Relaxed structures: amorphous Al70La30 oxynitride with 32% N

A learned potential made each cell by melting and quenching, and DFT then relaxed it at 0 K.

A cell of the glass, with its volume free (Al31La13N18O39), relaxed in r2SCAN+rVV10:
101
Lattice="10.946 0 0 0 10.946 0 0 0 10.946" pbc="T T T"
O 7.649 2.676 0.429
O 5.557 8.188 0.356
Al 9.307 2.072 0.56
Al 4.402 3.825 0.575
O 8.159 5.503 0.586
O 10.467 3.574 0.69
Al 0.311 7.845 0.687
N 0.121 9.7 0.736
O 2.622 4.068 0.799
La 3.565 6.993 0.907
Al 1.249 2.854 0.972
N 8.23 8.688 1.061
Al 6.461 8.844 1.733
Al 9.519 9.969 1.737
La 2.386 10.545 1.763
N 9.31 0.896 1.973
O 1.761 7.899 2.018
O 5.023 3.371 2.138
O 10.374 6.962 2.162
La 6.743 1.505 2.316
N 5.341 10.251 2.254
La 6.676 5.131 2.464
N 0.982 2.653 2.803
Al 8.78 7.635 2.806
O 4.43 6.256 2.96
O 6.832 7.602 3.009
Al 10.712 1.233 3.168
Al 0.826 7.081 3.234
La 2.963 3.941 3.484
N 9.438 9.234 3.488
O 7.67 3.36 3.613
N 0.976 10.894 3.716
La 10.097 4.116 3.785
O 1.203 5.487 3.865
O 8.697 6.13 3.952
Al 5.078 10.318 4.046
Al 5.107 7.131 4.38
Al 0.016 9.533 4.503
O 6.36 0.538 4.604
O 9.774 1.778 4.643
O 3.467 1.997 4.694
O 0.842 7.999 4.708
Al 2.241 0.716 4.805
O 5.495 8.794 4.94
O 3.507 10.417 4.922
O 6.114 5.781 5.063
La 7.936 9.592 5.301
Al 7.793 6.041 5.476
O 3.882 6.612 5.645
La 7.434 2.342 5.919
O 1.23 1.586 6.026
Al 10.485 0.994 6.058
O 5.41 3.437 6.097
N 10.395 10.147 6.144
O 10.935 4.244 6.247
La 1.626 6.37 6.218
Al 3.932 2.508 6.346
Al 4.799 5.154 6.285
O 8.284 4.64 6.412
O 7.907 7.527 6.368
N 2.907 4.078 6.483
Al 1.308 3.209 6.756
La 4.638 9.728 7.031
O 6.797 10.342 7.199
O 9.496 1.744 7.308
Al 9.714 4.819 7.44
O 10.027 6.533 7.666
Al 0.055 9.529 7.743
N 3.711 1.438 7.91
O 1.16 8.097 7.932
O 5.122 5.47 7.996
Al 8.565 7.541 8.01
O 6.711 2.016 8.395
O 1.051 2.583 8.429
O 1.354 5.459 8.487
O 9.41 9.058 8.472
Al 10.19 2.417 8.807
N 4.204 8.229 8.872
N 1.277 10.444 8.856
Al 2.122 1.159 8.985
La 3.145 4.332 9
Al 0.382 6.811 9.046
Al 5.159 1.478 9.065
N 9.451 4.077 9.092
La 7.945 10.834 9.121
N 7.31 7.042 9.243
Al 5.458 6.776 9.251
Al 2.308 8.806 9.331
La 6.969 4.114 9.532
O 5.549 10.833 9.757
N 9.825 1.131 10.022
O 4.776 2.691 10.257
O 1.619 7.465 10.329
Al 4.781 9.366 10.27
Al 0.337 0.072 10.447
N 10.151 6.774 10.454
Al 9.741 4.976 10.723
N 4.956 5.39 10.663
Al 8.335 7.235 10.792
O 3.141 9.511 10.841
N 1.73 1.351 10.9

A cell of the glass, with its volume free (Al31La13N18O39), relaxed in r2SCAN+rVV10:
101
Lattice="11.0488 0 0 0 11.0488 0 0 0 11.0488" pbc="T T T"
N 4.283 7.052 0.027
O 6.068 9.296 0.146
O 6.67 0.722 0.196
Al 7.676 5.389 0.188
O 0.536 10.838 0.233
Al 8.799 7.669 0.38
La 1.925 1.643 0.474
O 4.703 2.506 0.736
Al 7.439 10.26 0.863
Al 5.354 4.145 1.026
Al 5.741 7.78 1
La 1.165 8.792 1.214
N 7.345 6.931 1.335
O 9.027 0.214 1.458
Al 3.692 6.509 1.725
O 10.099 7.821 1.652
La 8.953 2.665 1.841
O 6.966 4.201 1.895
O 3.003 0.486 2.052
N 4.051 4.809 2.126
O 2.035 6.815 2.19
O 0.444 2.409 2.384
O 4.741 7.799 2.501
La 5.294 0.994 2.632
La 0.688 4.835 2.628
O 9.461 4.822 2.607
O 7.025 10.105 2.57
Al 7.714 5.237 3.232
Al 8.574 10.974 3.164
O 1.712 9.376 3.316
Al 9.718 7.679 3.382
O 7.594 1.42 3.534
Al 2.598 10.848 3.603
Al 4.521 4.58 3.883
O 9.171 9.362 3.962
Al 0.46 1.93 4.119
O 0.009 6.828 4.14
O 8.37 6.766 4.071
La 6.498 8.219 4.066
O 10.078 0.712 4.163
N 5.155 2.808 4.223
O 5.956 5.738 4.241
O 4.258 10.584 4.22
La 2.209 7.513 4.706
Al 6.95 2.532 4.804
N 1.836 0.921 4.877
N 0.41 3.636 4.906
N 7.875 4.09 4.863
N 3.235 5.153 5.178
Al 9.941 10.339 5.233
La 9.805 5.287 5.723
O 6.406 10.038 5.692
Al 6.669 5.149 5.77
Al 4.575 9.827 5.798
Al 1.661 4.479 5.933
O 4.888 7.988 5.927
O 0.282 9.587 5.907
La 3.902 2.204 6.097
O 2.845 9.353 6.079
Al 1.697 10.662 6.15
O 6.771 1.834 6.428
O 9.04 10.937 6.618
O 0.914 6.041 6.737
O 5.47 4.482 6.908
Al 6.52 0.195 6.955
O 4.625 0.124 7.12
Al 3.805 5.08 7.057
O 7.751 5.852 7.052
N 2.502 3.765 7.461
La 10.761 1.475 7.646
Al 4.802 7.747 7.644
O 9.092 8.199 7.595
N 1.699 0.09 7.911
Al 8.735 9.862 7.994
La 0.481 8.616 8.077
N 10.124 3.716 8.216
N 3.782 6.361 8.397
Al 8.047 7.031 8.437
La 7.404 3.869 8.473
Al 3.409 10.803 8.499
N 7.11 10.491 8.603
N 6.288 7.512 8.763
N 4.116 9.119 8.835
La 1.124 5.012 8.934
O 10.175 10.202 8.979
O 6.259 2.016 9.139
Al 5.94 9.222 9.425
Al 7.557 0.923 9.663
Al 5.234 6.172 9.7
Al 3.257 7.697 9.703
O 3.764 0.771 9.903
N 9.298 1.429 9.916
Al 9.954 3.2 9.98
N 8.787 6.475 10.019
O 1.533 7.684 9.956
Al 5.199 1.556 10.443
N 6.072 4.763 10.411
O 0.497 3.48 10.734
Al 9.917 10.858 10.723
O 8.632 3.881 10.893
O 8.714 9.422 10.953

A cell of the glass, with its volume free (Al31La14N19O39), relaxed in r2SCAN+rVV10:
103
Lattice="11.1473 0 0 0 11.1473 0 0 0 11.1473" pbc="T T T"
La 2.29 4.812 0.055
Al 3.346 2.003 0.204
Al 7.283 9.226 0.312
Al 6.244 1.134 0.438
O 11.14 5.308 0.607
O 0.686 7.874 0.642
O 4.162 3.422 0.815
N 3.702 6.713 0.774
Al 5.539 6.227 0.975
O 6.458 7.842 1.149
Al 0.268 1.472 1.236
O 6.603 10.643 1.163
O 10.865 10.922 1.159
O 8.681 3.88 1.267
N 2.069 1.497 1.402
O 8.733 9.017 1.437
Al 10.014 4.942 1.849
O 6.43 2.117 1.924
O 2.832 9.688 1.885
Al 7.911 7.655 2.167
Al 7.25 3.628 2.371
O 9.003 6.342 2.376
La 11.086 9.102 2.385
Al 2.586 0.193 2.522
Al 4.375 3.92 2.471
O 2.782 4.847 2.503
N 5.98 5.024 2.535
Al 3.122 6.581 2.543
O 10.564 1.778 2.812
La 5.157 9.586 2.965
La 7.933 0.632 3.211
O 4.678 7.198 3.269
O 3.989 0.341 3.537
N 10.586 4.671 3.616
O 7.151 7.842 3.721
O 1.429 10.885 3.893
N 8.1 2.998 3.953
Al 9.974 3.011 4.023
O 3.99 3.205 4.006
Al 6.18 6.238 3.989
Al 9.415 6.02 4.14
N 2.23 6.896 4.145
Al 11.111 0.71 4.222
O 9.862 10.606 4.199
O 10.349 7.511 4.452
La 1.813 4.237 4.64
N 6.576 10.775 4.843
Al 3.894 7.387 4.865
N 7.88 5.783 5.219
Al 0.814 7.349 5.189
N 10.967 2.114 5.347
N 4.062 9.124 5.309
Al 2.509 10.117 5.276
La 4.627 1.593 5.399
Al 7.7 3.926 5.49
La 8.577 9.01 5.483
N 5.11 6.182 5.652
O 1.259 8.932 5.852
Al 5.628 9.732 6.114
O 6.131 3.569 6.232
O 2.721 0.286 6.415
O 0.869 6.07 6.42
O 3.235 3.61 6.528
Al 4.736 4.642 6.572
Al 6.772 6.621 6.558
O 8.852 3.431 6.757
N 6.726 8.409 6.798
Al 10.189 2.226 6.989
O 9.639 8.165 7.365
La 0.268 10.048 7.706
O 9.415 0.86 7.838
La 10.236 5.326 7.843
La 2.691 7.085 7.84
O 5.414 10.426 7.788
O 4.782 2.105 8.084
O 0.066 3.176 8.114
O 7.025 5.919 8.163
La 7.184 2.206 8.326
Al 3.546 3.378 8.365
N 4.187 5.117 8.359
Al 6.207 8.951 8.506
La 3.422 0.247 8.68
O 2.327 9.175 8.688
O 0.916 0.539 9.112
O 4.912 7.807 9.076
Al 9.105 8.252 9.078
Al 5.465 6.09 9.213
Al 0.732 2.256 9.495
O 8.602 3.977 9.471
O 1.193 6.362 9.498
O 10.514 9.175 9.623
N 7.606 9.206 9.686
N 2.523 2.734 9.757
Al 7.883 5.553 9.825
N 9.396 6.597 9.819
La 9.606 0.018 10.312
N 7.689 1.607 10.548
N 6.332 5.557 10.685
Al 11.011 6.754 10.683
O 4.607 0.828 10.918
N 10.665 2.286 10.912
Al 8.946 2.963 10.885
La 2.716 8.626 11.005

A cell of the glass, with its volume free (Al31La13N18O39), relaxed in r2SCAN+rVV10:
101
Lattice="11.0925 0 0 0 11.0925 0 0 0 11.0925" pbc="T T T"
La 3.634 1.282 0.138
Al 6.611 2.542 0.254
N 1.969 3.256 0.333
O 6.261 0.805 0.359
Al 2.238 5.163 0.368
Al 9.565 8.987 0.482
N 6.573 6.099 0.596
Al 8.504 5.967 0.658
Al 9.601 3.161 0.785
O 10.979 10.11 0.852
Al 5.445 7.619 1.012
Al 1.641 10.067 1.084
O 10.404 1.741 1.406
O 8.893 7.559 1.523
O 6.381 9.042 1.512
Al 6.911 10.742 1.521
O 1.83 0.641 1.602
Al 1.093 2.205 1.578
N 9.604 4.714 1.756
N 8.65 10.178 1.846
O 6.435 3.016 1.904
N 1.708 5.94 1.921
Al 10.168 0.085 2.112
Al 0.454 4.754 2.498
Al 7.825 8.607 2.513
O 2.013 9.192 2.539
N 4.631 7.1 2.624
N 3.91 1.744 2.717
Al 5.675 1.859 3.012
O 6.419 0.289 3.087
La 5.989 5.019 3.079
Al 3.068 6.264 3.141
N 1.123 3.106 3.2
La 0.343 7.752 3.343
Al 2.987 3.041 3.59
Al 9.274 4.709 3.632
N 10.971 0.245 3.731
O 3.655 4.655 3.669
La 2.769 10.927 3.854
O 10.866 5.476 3.972
O 9.427 2.995 4.075
Al 10.939 2.063 4.218
Al 5.287 7.904 4.162
N 7.162 8.269 4.163
N 7.841 5.293 4.541
O 6.036 2.629 4.561
O 2.236 6.959 4.587
O 4.462 9.363 4.758
La 6.743 10.483 5.248
O 3.134 2.543 5.359
Al 7.314 6.838 5.393
O 10.555 8.145 5.455
N 5.423 6.74 5.73
Al 4.851 2.509 5.844
La 10.542 10.549 5.833
N 0.289 2.072 5.975
La 8.038 3.191 6.007
La 1.266 4.539 5.958
O 1.864 10.197 6.075
O 8.423 0.567 6.289
O 4.909 0.787 6.408
La 3.161 8.193 6.415
O 10.535 5.342 6.727
Al 10.032 7.013 6.729
O 8.26 7.217 6.849
N 5.432 3.689 7.096
Al 5.016 5.499 7.099
La 2.366 1.113 7.294
O 3.215 5.724 7.443
Al 10.7 2.208 7.65
O 6.739 9.93 7.767
Al 5.391 11.059 7.936
N 9.035 2.816 8.089
O 10.858 0.439 8.227
O 1.095 2.986 8.276
O 10.721 7.589 8.256
O 4.019 10.079 8.287
O 6.192 1.316 8.749
Al 5.209 2.789 8.662
O 5.757 5.989 8.695
La 8.362 0.484 8.786
O 2.603 7.938 8.873
O 3.665 2.009 8.98
La 7.319 7.798 8.951
Al 2.718 6.194 9.085
La 0.516 9.471 9.345
Al 9.053 3.963 9.475
Al 10.711 6.51 9.73
Al 3.674 9.093 9.731
Al 1.031 3.663 9.869
N 1.206 5.51 9.857
N 9.004 5.768 9.944
O 8.84 9.478 10.005
O 5.592 3.541 10.267
Al 5.502 5.368 10.347
O 10.497 3.395 10.38
O 3.731 5.637 10.532
O 4.999 8.25 10.487
N 2.537 10.167 10.633
O 8.196 2.917 10.819
O 10.845 7.864 10.879

A cell of the glass, with its volume free (Al31La13N18O39), relaxed in r2SCAN+rVV10:
101
Lattice="11.1757 0 0 0 11.1757 0 0 0 11.1757" pbc="T T T"
O 10.373 3.138 0.045
Al 9.806 11.057 0.093
Al 0.584 6.536 0.255
O 7.284 2.969 0.436
Al 4.833 9.358 0.363
Al 5.837 6.941 0.545
O 4.229 2.279 0.619
Al 4.045 4.035 0.813
O 5.561 5.132 0.769
N 3.244 10.097 0.922
O 0.398 8.063 1.223
La 6.248 1.053 1.287
O 8.78 4.961 1.283
O 8.891 0.238 1.491
Al 10.403 4.065 1.494
O 0.651 5.21 1.469
La 9.025 7.597 1.531
Al 7.042 4.322 1.607
N 5.537 8.315 1.732
La 2.656 1.096 2.021
N 3.273 4.183 2.469
Al 1.913 5.335 2.847
O 10.485 3.097 2.929
O 4.578 0.508 3.018
O 7.227 6.751 3.048
Al 0.654 8.033 2.988
Al 8.712 10.87 3.124
N 6.383 3.709 3.181
O 2.143 7.063 3.168
Al 6.645 8.476 3.215
La 3.604 9.064 3.181
N 8.37 9.138 3.219
O 1.143 9.674 3.508
O 7.275 0.666 3.58
N 10.375 7.101 3.619
Al 4.617 3.922 3.699
O 9.989 0.326 4.143
Al 0.58 2.977 4.142
N 1.557 1.403 4.241
O 0.95 4.748 4.232
Al 5.716 0.232 4.375
N 5.732 9.538 4.444
Al 9.27 8.298 4.546
Al 0.464 10.978 4.508
La 8.736 2.355 4.59
La 7.068 5.408 4.825
Al 10.67 5.709 4.755
O 9.28 4.678 5.098
O 5.018 6.952 5.335
N 4.376 4.284 5.461
N 10.378 9.031 5.74
N 5.288 1.307 5.79
O 11.086 2.74 5.782
O 8.263 7.404 5.873
Al 5.111 8.617 5.858
O 3.414 9.225 5.903
Al 1.289 1.641 6.215
Al 4.186 2.743 6.427
O 0.807 11.091 6.362
O 10.915 6.278 6.474
Al 4.618 5.732 6.56
O 8.018 2.584 6.716
Al 9.921 7.706 6.943
La 1.799 7.84 6.891
Al 6.492 1.854 7.12
Al 10.729 10.08 7.125
N 2.725 1.959 7.298
O 6.394 5.793 7.316
Al 7.178 7.391 7.329
La 4.003 11.05 7.433
La 10.099 4.136 7.583
N 5.832 8.624 7.61
O 5.342 3.073 7.818
N 3.652 6.373 8.021
O 9.516 10.977 7.961
O 6.197 0.553 8.249
O 11.07 2.195 8.331
O 8.635 7.72 8.328
N 0.001 8.607 8.28
Al 4.443 7.945 8.711
O 3.122 9.152 8.689
O 1.23 4.629 8.753
Al 10.325 0.858 9.089
La 7.426 10.158 9.101
La 6.041 4.507 9.341
Al 2.566 5.62 9.348
N 8.396 4.197 9.424
La 1.799 2.607 9.519
Al 9.942 8.107 9.559
O 8.843 1.076 10.131
O 3.458 4.441 10.357
O 1.97 6.854 10.444
O 4.921 7.838 10.417
N 0.27 0.246 10.461
N 10.198 6.6 10.531
Al 8.76 2.807 10.592
Al 8.768 5.541 10.584
La 1.611 9.404 10.57
O 9.335 9.391 10.674
O 7.379 6.631 10.9
O 6.039 10.482 10.939

A cell of the glass, with its volume free (Al31La14N19O39), relaxed in r2SCAN+rVV10:
103
Lattice="11.0933 0 0 0 11.0933 0 0 0 11.0933" pbc="T T T"
Al 3.467 5.533 0.229
O 1.731 1.351 0.443
La 0.221 5.485 0.388
N 6.381 8.533 0.456
Al 8.023 7.751 0.638
Al 1.843 8.227 0.604
O 0.05 7.998 0.893
Al 5.069 1.229 1.037
La 7.596 4.035 1.186
O 2.677 4.347 1.235
O 4.775 5.805 1.362
Al 1.985 2.782 1.467
O 0.296 3.255 1.52
N 10.109 10.965 1.453
Al 5.618 7.283 1.597
O 7.376 6.411 1.666
La 7.565 10.652 1.763
O 4.537 10.817 1.929
O 2.871 8.406 2.01
N 6.121 2.29 2.075
Al 10.442 9.142 2.132
N 8.706 8.588 2.173
La 2.04 10.974 2.23
O 9.189 2.486 2.87
Al 9.965 0.861 3.002
N 2.762 2.186 3.016
Al 10.563 3.604 3.008
N 9.943 5.34 3.036
La 4.431 3.893 3.096
Al 7.588 7.545 3.148
N 5.79 7.971 3.288
Al 5.009 9.664 3.275
N 0.62 9.152 3.509
Al 2.211 8.25 3.613
O 0.394 1.005 3.812
O 6.861 4.449 3.794
O 6.375 10.629 3.96
O 8.759 0.148 4.067
Al 8.48 5.026 4.195
Al 0.259 5.761 4.247
O 1.904 6.587 4.321
O 3.496 9.467 4.338
La 7.149 2.058 4.544
Al 1.588 2.2 4.464
N 0.588 3.839 4.511
O 8.065 6.724 4.652
Al 7.708 10.229 5.21
O 4.897 2.275 5.533
O 3.98 4.845 5.529
O 8.825 3.927 5.559
O 9.061 9.083 5.593
La 0.218 10.177 5.596
Al 2.827 6.137 5.83
N 10.554 6.178 5.914
Al 9.122 7.382 5.949
N 1.941 1.307 6.05
Al 10.541 4.078 5.96
La 5.957 6.56 5.968
O 6.135 9.011 6.038
Al 4.238 9.235 5.98
N 3.796 7.534 6.396
Al 3.702 1.239 6.568
N 7.406 0.315 6.689
O 10.264 0.811 6.683
Al 4.61 3.613 6.681
N 4.312 10.681 7.143
Al 0.616 1.681 7.298
O 1.879 5.731 7.306
Al 6.129 10.277 7.317
O 5.994 4.467 7.38
Al 0.358 6.749 7.423
O 8.206 7.076 7.408
N 11.077 3.399 7.53
O 0.505 8.463 7.625
Al 8.88 0.675 7.749
N 3.917 2.51 8.016
Al 1.065 4.498 8.435
O 8.532 2.197 8.591
La 8.85 4.484 8.615
O 5.962 6.822 8.727
O 0.844 0.786 8.828
Al 7.424 7.8 8.824
O 6.692 9.439 8.801
O 11.019 5.854 8.916
La 3.488 7.401 8.867
La 6.3 2.006 9.113
Al 5.746 5.101 9.104
O 9.306 10.855 9.228
La 2.904 0.219 9.603
Al 3.416 3.325 9.617
N 4.054 5.024 9.656
La 10.667 9.223 9.719
O 1.656 3.631 9.819
O 4.122 9.375 9.878
N 6.907 4.058 10.008
O 8.67 7.591 10.104
Al 5.754 9.662 10.342
La 10.634 1.713 10.626
O 9.639 3.988 10.744
O 4.168 2.098 10.786
N 2.214 6.744 10.794
O 6.075 0.269 10.858
O 1.608 9.762 10.855
